Relaxed structures: amorphous SiO2/HfO2 with an oxide layer of 75% Zr and 25% Cs

Each slab has the added oxide between SiO2 below and HfO2 above. Learned potentials melted, quenched and relaxed it. DFT then relaxed only its middle, for up to 12 steps.

A slab (Cs2Hf24O109Si24Zr6), relaxed in r2SCAN:
165
Lattice="10.5 0 0 0 10.5 0 0 0 30" pbc="T T F"
O 7.79 6.24 5.49
O 4.939 6.402 5.542
O 10.41 6.859 5.48
O 6.233 4.165 5.715
O 9.533 4.225 5.82
O 2.525 7.428 5.865
O 0.733 9.463 5.851
O 2.498 0.951 6.03
Si 6.339 5.727 6.045
O 10.414 1.648 6.136
O 7.831 2.153 6.112
Si 9.263 5.832 6.072
Si 0.988 7.881 6.2
O 5.089 1.95 6.274
Si 1.001 0.464 6.478
Si 9.294 2.764 6.546
Si 6.422 2.822 6.582
Si 3.802 6.824 6.657
Si 3.625 1.691 6.941
O 2.949 3.075 7.428
O 4.55 7.909 7.622
O 3.467 5.588 7.69
O 6.349 5.993 7.652
O 9.305 6.053 7.697
O 0.857 7.606 7.803
O 1.061 4.887 8.039
O 0.977 0.293 8.084
O 7.126 8.416 8.127
O 3.947 0.714 8.175
O 9.174 3.035 8.169
O 6.599 3.22 8.169
Si 2.572 4.368 8.302
Si 0.24 6.236 8.432
Si 5.906 7.375 8.357
O 9.079 9.995 8.815
O 6.504 0.295 8.92
Si 7.905 3.385 9.147
Si 7.565 9.588 9.146
Si 0.097 10.253 9.327
Si 4.966 0.483 9.429
O 2.743 3.982 9.838
O 5.423 7.104 9.873
O 8.247 4.735 10.002
O 10.302 6.373 9.982
O 0.806 8.958 10.027
O 4.587 9.588 10.126
O 7.81 2.279 10.314
O 0.109 0.886 10.494
O 4.786 1.607 10.578
O 7.512 9.158 10.683
Si 4.667 8.168 10.847
Si 9.054 5.815 10.909
O 3.111 7.838 11.129
Si 1.732 8.678 11.336
Si 2.537 3.829 11.425
O 7.874 6.78 11.438
Si 1.028 0.985 11.819
O 1.614 2.517 11.829
Si 7.797 2.203 11.938
O 2.027 10.198 11.874
O 1.927 5.209 11.951
Si 7.271 8.2 11.954
Si 4.827 2.184 12.114
O 3.982 3.6 12.08
O 5.628 8.104 12.165
O 9.888 5.525 12.291
O 7.952 0.692 12.423
O 6.324 2.72 12.435
O 0.92 7.718 12.365
O 8.936 3.143 12.601
Si 0.837 6.128 12.738
O 0.148 0.877 13.188
O 4.162 1.244 13.222
O 7.947 8.654 13.323
Cs 5.771 5.324 13.914
Zr 8.944 10.327 13.958
Zr 10.248 2.84 14.097
O 1.079 5.887 14.291
O 1.743 3.014 14.803
O 8.906 1.629 15.001
Zr 3.256 1.674 15.033
O 4.659 3.089 15.291
O 9.875 9.232 15.315
O 2.238 10.408 15.288
O 10.003 3.87 15.782
Zr 1.406 5.006 16.051
O 7.176 3.872 16.496
Zr 0.852 9.832 16.461
O 3.163 5.554 16.734
Hf 8.691 2.697 16.881
O 3.847 1.336 17.027
Hf 5.538 2.804 17.016
O 0.001 0.989 17.075
O 7.043 1.362 17.079
O 0.354 6.252 17.118
Cs 7.55 6.729 17.132
O 5.092 4.25 18.475
O 1.394 9.47 18.465
O 9.153 4.418 18.578
O 1.727 4.265 18.66
Hf 3.545 5.578 18.716
O 8.815 1.946 18.8
O 5.434 9.868 18.797
O 8.75 9.86 18.826
O 5.389 1.866 18.928
Hf 3.731 0.697 19.022
O 1.864 1.503 19.034
Hf 0.217 5.68 19.038
Hf 7.098 0.674 19.093
O 4.604 7.167 19.088
Zr 10.485 0.717 19.164
O 2.038 6.722 19.579
O 10.198 7.423 19.929
O 7.15 7.482 19.977
Hf 1.617 8.517 20.241
Hf 5.435 8.485 20.238
Hf 8.759 3.412 20.34
Hf 1.874 3.09 20.365
Hf 5.404 3.357 20.373
Hf 8.671 8.598 20.384
O 3.422 9.597 20.55
O 3.663 2.035 20.605
O 7.13 2.097 20.57
O 0.016 2.165 20.604
O 3.586 4.604 20.7
O 7.046 4.585 20.816
O 0.057 4.666 20.838
O 0.077 9.856 20.807
O 7.033 9.927 20.846
O 1.793 3.454 22.451
O 5.291 3.453 22.451
O 8.792 3.454 22.453
O 1.79 8.704 22.453
O 5.292 8.704 22.455
O 8.792 8.704 22.455
O 1.793 0.729 22.647
O 5.295 0.728 22.647
O 1.795 5.979 22.645
O 5.292 5.979 22.648
O 8.792 0.728 22.652
O 8.793 5.977 22.651
Hf 0.044 4.865 22.936
Hf 3.543 4.865 22.936
Hf 7.041 4.865 22.936
Hf 0.043 10.114 22.939
Hf 3.542 10.116 22.936
Hf 7.042 10.115 22.941
Hf 1.794 2.201 24.035
Hf 5.293 2.2 24.035
Hf 8.792 2.2 24.036
Hf 1.794 7.449 24.035
Hf 5.292 7.45 24.037
Hf 8.793 7.449 24.037
O 0.043 3.491 24.406
O 3.542 3.493 24.408
O 7.038 3.492 24.407
O 0.043 8.739 24.409
O 3.539 8.743 24.407
O 7.042 8.742 24.412
O 0.043 1.052 24.462
O 3.544 1.053 24.461
O 7.042 1.052 24.466
O 0.046 6.3 24.46
O 3.543 6.302 24.464
O 7.041 6.303 24.461

A slab (Cs2Hf24O109Si24Zr6), relaxed in r2SCAN:
165
Lattice="10.5 0 0 0 10.5 0 0 0 29" pbc="T T F"
O 7.074 5.351 5.028
O 8.519 3.264 5.099
O 4.987 6.878 5.188
O 9.658 9.838 5.22
O 0.181 1.954 5.367
O 0.359 4.674 5.38
O 10.15 7.222 5.391
O 5.812 2.971 5.466
O 3.707 4.437 5.503
O 2.232 6.563 5.458
O 7.643 7.976 5.469
Si 7.146 3.866 5.697
Si 6.57 6.749 5.678
Si 9.993 3.36 5.791
Si 3.713 6.039 5.851
Si 9.18 8.419 5.895
Si 0.029 0.477 6.019
Si 0.732 6.16 5.96
O 3.584 1.677 6.111
Si 4.358 3.107 6.2
O 1.559 10.446 6.228
Si 2.772 0.63 7.07
O 7.267 3.893 7.321
O 6.54 6.491 7.267
O 9.819 3.483 7.402
O 9.779 0.637 7.464
O 3.912 6.239 7.455
O 9.44 8.628 7.514
O 0.684 6.24 7.59
O 3.672 9.899 7.671
O 4.418 3.445 7.77
O 2.139 1.494 8.298
Si 8.556 4.02 8.276
Si 5.299 6.483 8.279
Si 9.726 9.904 8.54
O 8.817 5.601 8.599
O 5.316 7.99 8.839
Si 10.323 6.109 9.003
Si 4.216 9.171 9.03
Si 4.359 3.99 9.264
O 0.685 10.063 9.339
O 8.559 0.126 9.422
O 5.4 5.278 9.368
O 8.279 2.981 9.515
Si 1.334 1.072 9.658
O 10.387 7.557 9.745
O 3.023 8.392 9.82
O 2.949 4.559 9.899
O 4.937 10.214 10.024
Si 8.914 1.601 10.13
O 0.019 1.912 10.071
O 4.762 2.707 10.15
O 0.079 5.046 10.245
O 2.446 1.352 10.825
Si 10.424 7.997 11.334
Si 3.804 2.142 11.353
Si 3.012 7.982 11.394
Si 2.818 4.87 11.523
O 9.344 9.168 11.468
O 8.414 1.245 11.622
O 3.433 6.407 11.67
Si 5.176 10.11 11.654
O 1.464 8.266 11.843
Si 10.384 5.135 11.92
O 6.729 9.712 11.924
Cs 6.858 6.019 12.015
O 4.149 8.898 12.137
O 4.667 1.061 12.168
O 3.489 3.528 12.172
O 9.909 6.698 12.161
Si 8.284 10.211 12.214
O 1.438 4.968 12.33
O 9.429 4.26 12.846
O 8.776 10.151 13.702
O 5.743 3.688 14.249
O 5.794 0.249 14.431
O 5.762 7.162 14.54
O 0.019 2.093 15.027
Zr 9.22 3.729 14.983
Cs 1.805 7.161 15.106
O 3.552 1.801 15.243
Zr 5.622 2.021 15.343
O 7.869 2.075 15.316
Zr 5.686 5.344 15.39
Zr 5.727 9.023 15.396
Zr 9.095 0.466 15.504
O 0.117 4.729 15.846
O 7.653 4.823 15.854
O 3.838 4.995 15.889
Zr 1.798 1.58 15.968
O 3.89 9.341 15.971
O 0.512 10.271 16.027
O 7.597 9.627 16.068
O 5.643 3.157 17.268
O 2.007 3.102 17.401
O 5.644 0.498 17.604
O 9.161 3.243 17.574
O 5.704 5.697 17.605
O 5.746 8.45 17.59
O 9.11 0.57 17.712
O 2.239 0.565 17.752
Hf 3.809 4.512 17.824
O 2.096 5.694 17.807
O 2.093 8.508 17.78
O 9.231 8.555 17.829
Hf 0.336 4.527 17.903
Hf 7.495 4.484 17.939
O 9.146 5.759 17.875
Hf 3.891 9.611 17.966
Hf 7.451 9.638 18.107
Hf 0.423 9.661 18.078
Hf 5.618 1.823 19.134
Hf 9.138 1.916 19.219
O 3.889 2.977 19.24
Hf 5.677 7.036 19.22
Hf 2.148 1.902 19.281
O 7.337 2.969 19.33
Hf 2.144 7.088 19.28
Hf 9.199 7.129 19.308
O 0.412 3.012 19.403
O 3.964 8.181 19.425
O 7.38 8.186 19.533
O 3.959 5.67 19.612
O 0.439 8.229 19.609
O 0.41 0.482 19.66
O 3.931 0.46 19.672
O 7.384 0.479 19.68
O 0.41 5.709 19.705
O 7.335 5.659 19.674
O 5.656 6.845 21.35
O 9.157 6.846 21.35
O 2.151 1.598 21.353
O 5.657 1.594 21.352
O 9.154 1.597 21.356
O 2.151 6.848 21.355
O 2.155 4.319 21.549
O 5.655 4.317 21.543
O 5.656 9.566 21.546
O 9.154 9.569 21.547
O 9.155 4.318 21.552
O 2.154 9.57 21.552
Hf 0.403 0.184 21.838
Hf 3.905 0.182 21.835
Hf 7.405 0.184 21.837
Hf 0.405 5.434 21.838
Hf 3.905 5.433 21.834
Hf 7.405 5.432 21.832
Hf 2.155 2.846 22.938
Hf 5.654 2.847 22.936
Hf 9.154 2.846 22.942
Hf 2.154 8.097 22.94
Hf 5.655 8.095 22.936
Hf 9.154 8.095 22.936
O 3.904 1.55 23.307
O 0.404 1.552 23.313
O 7.405 1.551 23.312
O 0.402 6.801 23.313
O 3.906 6.799 23.308
O 7.406 6.801 23.306
O 0.405 3.994 23.366
O 3.906 3.992 23.361
O 7.401 3.994 23.363
O 0.402 9.244 23.364
O 3.905 9.241 23.362
O 7.403 9.243 23.363

A slab (Cs2Hf24O109Si24Zr6), relaxed in r2SCAN:
165
Lattice="10.5 0 0 0 10.5 0 0 0 30" pbc="T T F"
O 1.726 0.815 5.498
O 8.563 4.352 5.551
O 8.873 7.211 5.631
O 9.904 9.843 5.619
O 4.494 1.259 5.697
O 7.326 1.817 5.822
O 9.898 2.016 5.856
O 2.766 3.223 5.879
O 5.592 3.574 6.103
Si 0.227 0.651 6.16
Si 2.967 1.622 6.19
Si 8.563 2.838 6.237
Si 8.208 5.837 6.207
O 6.58 5.995 6.16
Si 5.797 2.002 6.365
O 1.761 5.754 6.384
Si 9.53 8.482 6.447
Si 2.728 4.519 6.833
Si 5.654 4.928 6.968
O 0.451 7.987 7.001
O 4.114 5.325 7.094
Si 1.43 6.865 7.535
O 8.553 8.902 7.66
O 0.432 0.506 7.776
O 2.876 1.287 7.784
O 8.64 5.703 7.778
O 5.712 1.647 7.936
O 8.455 3.114 7.851
O 2.188 3.916 8.248
O 2.737 7.598 8.165
O 6.353 4.644 8.415
Si 7.969 4.474 8.625
Si 1.719 0.686 8.759
O 0.811 6.047 8.787
O 4.265 9.662 8.833
Si 5.364 0.397 8.999
O 6.681 10.021 9.078
Si 8.082 9.222 9.157
Si 3.038 8.686 9.313
O 1.811 9.718 9.386
Si 1.64 4.832 9.479
O 8.085 7.814 9.958
O 9.014 10.247 10.046
O 1.606 1.654 10.051
O 8.386 4.362 10.184
O 2.942 5.299 10.298
O 5.057 1.107 10.427
O 0.523 4.196 10.446
O 2.936 7.904 10.734
Si 9.666 4.642 11.182
Si 3.322 6.447 11.392
O 4.943 6.597 11.48
Si 8.536 7.481 11.486
O 5.371 9.286 11.538
Si 1.66 1.115 11.591
O 9.533 6.208 11.565
Si 9.365 10.287 11.631
Si 4.692 0.26 11.802
O 0.418 0.131 11.867
O 3.039 0.317 11.867
O 9.286 8.746 12.148
O 7.189 7.261 12.31
Si 5.662 7.838 12.274
Cs 6.07 3.799 12.355
O 8.426 0.801 12.502
O 9.648 3.769 12.55
O 1.435 2.352 12.613
O 2.726 5.994 12.802
O 5.194 1.014 13.108
Si 0.243 3.008 13.524
O 5.186 8.032 13.74
Si 8.43 1.137 14.147
O 9.933 1.846 14.348
O 3.719 3.256 14.385
O 0.944 3.934 14.642
O 7.327 2.164 14.738
Hf 3.097 5.205 14.684
Cs 0.66 8.906 14.725
Zr 4.027 1.333 14.801
O 3.507 9.904 14.759
O 8.374 10.182 14.848
O 5.002 5.694 15.081
O 2.712 7.069 15.445
Zr 4.283 8.222 15.486
O 2.37 1.342 16.249
O 6.398 7.931 16.242
O 5.081 1.313 16.552
Zr 1.345 3.044 16.585
O 2.53 4.598 16.612
Zr 7.699 9.448 16.607
Hf 6.751 2.615 16.735
Zr 6.167 5.847 16.706
O 7.734 4.449 16.765
O 7.972 0.979 17.169
O 9.141 8.314 17.214
O 4.191 9.225 17.345
O 5.218 4.007 17.351
O 4.542 6.505 17.788
Hf 3.58 0.643 17.966
O 0.035 3.324 18.007
Hf 3.597 4.631 18.429
O 2.605 2.668 18.532
O 7.224 6.277 18.631
O 7.243 2.772 18.698
O 2.246 9.724 18.696
O 2.234 6.336 18.758
Hf 3.458 7.974 18.821
O 7.496 9.56 18.779
Zr 8.506 4.372 18.95
Hf 8.672 7.752 19.099
Hf 8.465 1.221 19.191
O 9.807 5.959 19.229
O 10.372 0.619 19.352
O 4.832 0.41 19.46
Hf 0.933 2.662 20.037
O 9.409 2.887 20.111
O 4.551 4.986 20.113
O 4.966 8.017 20.101
O 10.263 8.249 20.166
Hf 0.961 6.387 20.288
Hf 6.141 9.735 20.34
Hf 1.062 9.836 20.308
Hf 6.057 6.169 20.387
O 1.666 4.473 20.591
O 7.524 4.794 20.713
O 2.248 8.032 20.724
O 7.472 0.737 20.797
O 2.007 1.083 20.799
O 7.437 7.946 20.784
O 0.933 2.766 22.426
O 6.183 2.766 22.432
O 0.931 6.267 22.427
O 6.18 6.268 22.432
O 0.93 9.765 22.427
O 6.179 9.767 22.433
O 3.462 2.767 22.626
O 8.71 2.767 22.629
O 3.459 6.266 22.626
O 8.708 6.27 22.63
O 3.458 9.767 22.627
O 8.708 9.768 22.63
Hf 2.347 1.017 22.91
Hf 7.597 1.018 22.918
Hf 2.349 4.515 22.911
Hf 7.598 4.517 22.916
Hf 2.346 8.016 22.911
Hf 7.595 8.018 22.919
Hf 4.933 2.765 24.016
Hf 10.185 2.767 24.014
Hf 4.931 6.265 24.017
Hf 10.184 6.267 24.014
Hf 4.93 9.766 24.017
Hf 10.184 9.766 24.014
O 0.979 1.018 24.382
O 3.786 1.017 24.439
O 6.228 1.016 24.389
O 9.038 1.018 24.442
O 0.98 4.514 24.382
O 3.787 4.516 24.44
O 6.228 4.516 24.387
O 9.04 4.519 24.442
O 0.979 8.017 24.385
O 3.786 8.017 24.438
O 6.227 8.017 24.392
O 9.039 8.019 24.443

A slab (Cs2Hf24O109Si24Zr6), relaxed in r2SCAN:
165
Lattice="10.5 0 0 0 10.5 0 0 0 29" pbc="T T F"
O 9.453 1.031 5.103
O 2.692 1.472 5.115
O 0.976 9.902 5.095
O 3.265 4.152 5.338
O 9.105 8.671 5.301
O 3.424 9.337 5.288
O 4.354 6.725 5.361
O 8.498 3.562 5.484
Si 9.963 10.041 5.614
O 0.69 3.065 5.733
Si 2.359 10.477 5.71
O 5.934 4.643 5.773
O 8.193 6.123 5.828
Si 9.647 2.476 5.898
Si 2.338 2.895 5.865
Si 4.397 5.188 5.976
Si 4.208 8.184 6.108
Si 7.524 4.675 6.213
Si 8.807 7.499 6.435
O 5.645 8.907 6.386
O 9.979 10.101 7.236
O 2.252 0.192 7.342
O 10.143 7.243 7.298
O 2.799 2.696 7.422
O 9.347 2.107 7.461
O 3.961 5.355 7.544
O 3.351 7.867 7.461
O 7.769 8.031 7.542
O 7.481 0.161 7.588
Si 6.704 9.219 7.571
O 7.533 4.379 7.799
Si 9.003 0.622 8.018
Si 2.952 1.328 8.286
Si 3.072 6.487 8.296
O 1.5 6.109 8.43
O 4.458 0.77 8.55
Si 0.495 7.432 8.662
O 6.008 9.272 9.068
O 1.596 8.53 9.219
Si 7.646 4.395 9.426
O 9.169 0.145 9.577
O 2.192 1.406 9.699
O 9.767 7.847 9.677
O 9.21 4.119 9.794
O 3.573 6.906 9.798
Si 5.018 10.37 9.759
O 6.715 3.216 10.098
O 1.403 3.815 10.076
O 7.161 5.795 10.072
O 4.028 3.15 10.212
Si 2.814 8.268 10.307
Si 9.391 9.248 10.444
O 3.846 9.504 10.444
Si 2.482 2.73 10.606
O 5.577 0.994 10.833
Si 10.49 4.186 10.794
Si 5.411 2.655 10.897
O 8.035 8.845 11.248
O 0.204 5.708 11.359
O 0.03 9.636 11.517
Zr 7.363 6.99 11.638
O 2.168 8.051 11.753
O 10.321 3.241 12.076
O 2.429 2.464 12.176
O 5.395 3.168 12.451
Si 0.964 8.78 12.561
Cs 8.195 1.155 12.711
O 8.585 6.003 12.8
Si 10.219 6.058 12.891
O 5.904 7.064 12.941
O 0.07 7.594 13.207
Zr 1.271 3.296 13.601
O 1.484 9.749 13.682
Si 4.767 3.663 13.904
O 3.273 4.336 14.035
O 0.402 5.074 13.969
O 0.183 1.885 14.371
O 5.757 4.878 14.444
Si 5.838 6.538 14.49
O 4.827 2.426 14.939
Zr 0.5 0.154 15.242
O 4.463 7.018 15.23
O 9.366 9.495 15.187
O 7.12 7.039 15.334
Cs 8.139 3.499 15.916
O 2.53 10.379 15.887
O 2.373 3.167 16.247
Zr 3.132 5.211 16.169
O 2.168 6.948 16.264
Zr 8.716 7.967 16.266
Zr 3.529 8.629 16.317
O 5.009 10.17 16.3
Hf 3.809 1.434 16.416
O 9.966 6.547 16.558
O 0.355 1.108 16.986
O 4.482 5.374 17.623
O 7.724 0.887 17.866
O 4.747 8.28 17.934
O 7.386 8.35 17.917
O 10.108 8.758 17.885
O 5.067 1.615 17.953
O 1.931 5.031 17.97
O 7.329 5.273 17.983
Hf 0.842 6.937 18.018
O 2.184 8.717 18.026
Hf 1.071 3.01 18.098
Hf 6.081 10.296 18.138
O 2.54 1.361 18.187
O 9.901 4.083 18.297
Hf 6.02 6.667 18.438
Hf 0.781 10.404 18.653
O 0.004 1.748 19.303
O 9.819 6.687 19.432
Hf 8.567 4.948 19.475
Hf 8.571 1.335 19.621
Hf 3.422 4.999 19.579
Hf 8.709 8.432 19.616
Hf 3.818 1.689 19.708
Hf 3.469 8.496 19.675
O 4.656 10.24 19.654
O 4.643 3.47 19.812
O 2.102 3.272 19.94
O 4.636 6.673 19.917
O 2.065 6.824 19.926
O 7.272 10.12 20.04
O 9.809 10.063 19.995
O 7.724 3.153 20.053
O 7.303 6.78 20.079
O 2.113 10.115 20.155
O 3.253 1.455 21.73
O 8.503 1.455 21.731
O 3.252 4.949 21.728
O 8.502 4.951 21.733
O 3.251 8.454 21.725
O 8.5 8.453 21.73
O 0.725 1.458 21.926
O 5.975 1.45 21.919
O 5.974 4.947 21.924
O 0.723 4.953 21.924
O 5.973 8.449 21.922
O 0.723 8.454 21.926
Hf 1.842 3.206 22.214
Hf 7.092 3.199 22.212
Hf 1.837 6.703 22.209
Hf 7.088 6.699 22.213
Hf 1.839 10.205 22.212
Hf 7.09 10.2 22.212
Hf 4.507 1.449 23.313
Hf 9.755 1.454 23.317
Hf 4.504 4.947 23.314
Hf 9.755 4.952 23.317
Hf 4.501 8.448 23.311
Hf 9.752 8.452 23.316
O 0.403 3.205 23.742
O 3.211 3.203 23.689
O 5.654 3.196 23.738
O 8.461 3.203 23.689
O 0.399 6.702 23.738
O 3.207 6.704 23.681
O 5.648 6.697 23.737
O 8.457 6.706 23.688
O 0.4 10.204 23.737
O 3.209 10.2 23.685
O 5.651 10.199 23.735
O 8.458 10.203 23.688

A slab (Cs2Hf24O109Si24Zr6), relaxed in r2SCAN:
165
Lattice="10.5 0 0 0 10.5 0 0 0 29" pbc="T T F"
O 9.097 1.572 5.036
O 8.231 4.339 5.124
O 7.171 6.848 5.126
O 8.261 9.441 5.181
O 0.413 10.182 5.425
Si 9.341 0.075 5.687
Si 8.939 3.014 5.827
O 5.529 4.785 5.796
Si 7.1 5.345 5.806
Si 7.196 8.347 5.813
O 5.653 8.899 5.831
O 3.192 10.084 5.777
O 5.599 0.946 6.01
O 2.897 3.779 6.249
O 10.487 3.394 6.338
Si 4.717 10.113 6.396
Si 1.708 10.411 6.408
O 1.726 1.472 6.847
O 7.702 2.66 6.851
Si 1.526 3.075 6.912
Si 4.393 4.19 6.854
Si 6.295 1.896 7.148
O 9.164 0.213 7.304
O 7.702 8.119 7.343
O 7.541 5.536 7.366
O 5.116 2.912 7.55
O 1.435 9.415 7.665
O 4.487 10.1 8.006
O 4.138 5.215 8.087
O 6.744 0.899 8.34
Si 7.386 6.855 8.309
O 1.603 3.578 8.445
Si 8.28 0.438 8.625
O 5.848 6.997 8.808
Si 1.615 9.492 9.299
Si 4.806 5.852 9.38
O 9.019 1.597 9.505
Si 4.483 0.092 9.561
O 8.329 6.712 9.627
O 8.088 9.673 9.614
O 1.461 7.959 9.781
O 0.522 0.03 9.871
O 4.66 1.674 9.936
Si 1.603 3.771 10.024
O 5.406 4.486 10.049
O 2.982 10.103 9.964
O 1.222 5.325 10.226
O 3.647 6.544 10.3
O 5.521 9.702 10.422
Si 10.249 1.296 10.521
Si 2.026 6.682 10.606
O 0.62 2.661 10.674
Si 4.634 3.158 10.674
O 3.045 3.521 10.697
Si 7.078 9.588 10.894
Si 8.219 6.803 11.287
O 7.312 8.147 11.562
O 7.293 0.295 11.921
O 7.376 5.57 11.881
O 9.839 0.837 12.014
O 9.674 6.946 11.991
O 5.219 3.092 12.149
O 1.798 6.91 12.179
O 8.169 2.663 12.704
Si 8.422 1.061 12.831
Zr 6.837 4.014 13.048
Cs 2.343 1.446 13.087
Si 0.398 6.845 13.101
Cs 4.467 8.145 13.102
O 0.373 5.471 13.941
O 0.546 8.129 14.062
O 8.388 0.544 14.318
O 6.003 2.864 14.647
O 7.507 4.975 14.761
O 7.662 8.279 14.793
O 5.416 10.418 15.034
Si 5.517 1.505 15.436
O 1.18 2.858 15.392
O 5.065 6.557 15.381
O 2.111 10.334 15.664
Hf 0.628 4.76 15.822
Zr 6.955 6.768 15.821
Zr 7.672 9.913 15.908
O 4.044 1.78 15.993
Hf 0.916 8.6 15.974
O 2.601 5.039 16.183
Hf 7.368 3.523 16.287
O 2.971 7.984 16.289
O 6.859 1.481 16.386
O 0.062 6.689 16.488
O 9.695 9.698 16.463
O 9.344 3.722 16.562
Zr 2.126 1.759 16.689
Zr 4.004 9.654 16.653
Zr 3.949 6.061 17.035
O 6.096 8.598 16.969
O 6.25 4.982 17.164
O 7.99 6.986 17.583
O 2.791 0.138 18.046
O 0.486 1.378 17.978
O 0.678 4.693 18.085
O 0.797 8.562 18.096
O 7.749 10.174 18.131
O 5.185 0.719 18.32
O 7.505 3.043 18.297
O 2.682 2.787 18.532
Hf 9.903 6.611 18.471
Hf 9.78 10.139 18.517
Hf 9.656 3.258 18.646
O 4.178 8.666 18.637
O 2.698 6.585 18.675
O 4.302 4.813 18.813
Hf 7.056 8.238 18.95
Hf 6.355 4.706 19.248
O 8.798 5.021 19.181
Si 4.527 10.127 19.317
Hf 6.963 1.335 19.441
Hf 2.255 4.675 19.425
O 9.02 8.337 19.358
O 8.975 1.408 19.454
Hf 2.138 8.317 19.59
Hf 1.927 1.245 19.657
O 6.203 6.63 19.876
O 5.903 2.95 20.147
O 0.734 3.063 20.108
O 0.746 6.652 20.083
O 5.995 9.901 20.11
O 0.715 10.084 20.073
O 3.325 10.232 20.379
O 1.971 1.299 21.735
O 7.223 1.307 21.741
O 1.973 4.803 21.736
O 7.223 4.797 21.741
O 1.972 8.301 21.74
O 7.222 8.301 21.741
O 4.695 1.303 21.931
O 9.944 1.301 21.93
O 4.695 4.8 21.934
O 9.945 4.803 21.933
O 4.696 8.301 21.935
O 9.944 8.302 21.934
Hf 0.559 3.052 22.217
Hf 5.813 3.051 22.227
Hf 0.56 6.553 22.222
Hf 5.809 6.55 22.224
Hf 0.56 10.052 22.221
Hf 5.81 10.053 22.222
Hf 3.223 1.3 23.32
Hf 8.476 1.301 23.325
Hf 3.223 4.799 23.323
Hf 8.475 4.8 23.326
Hf 3.224 8.3 23.324
Hf 8.474 8.301 23.324
O 4.371 3.049 23.749
O 1.929 3.052 23.69
O 7.18 3.054 23.704
O 9.623 3.05 23.745
O 4.371 6.55 23.748
O 1.929 6.552 23.697
O 7.18 6.553 23.697
O 9.622 6.551 23.748
O 1.929 10.055 23.695
O 4.37 10.051 23.746
O 7.18 10.055 23.695
O 9.622 10.052 23.748
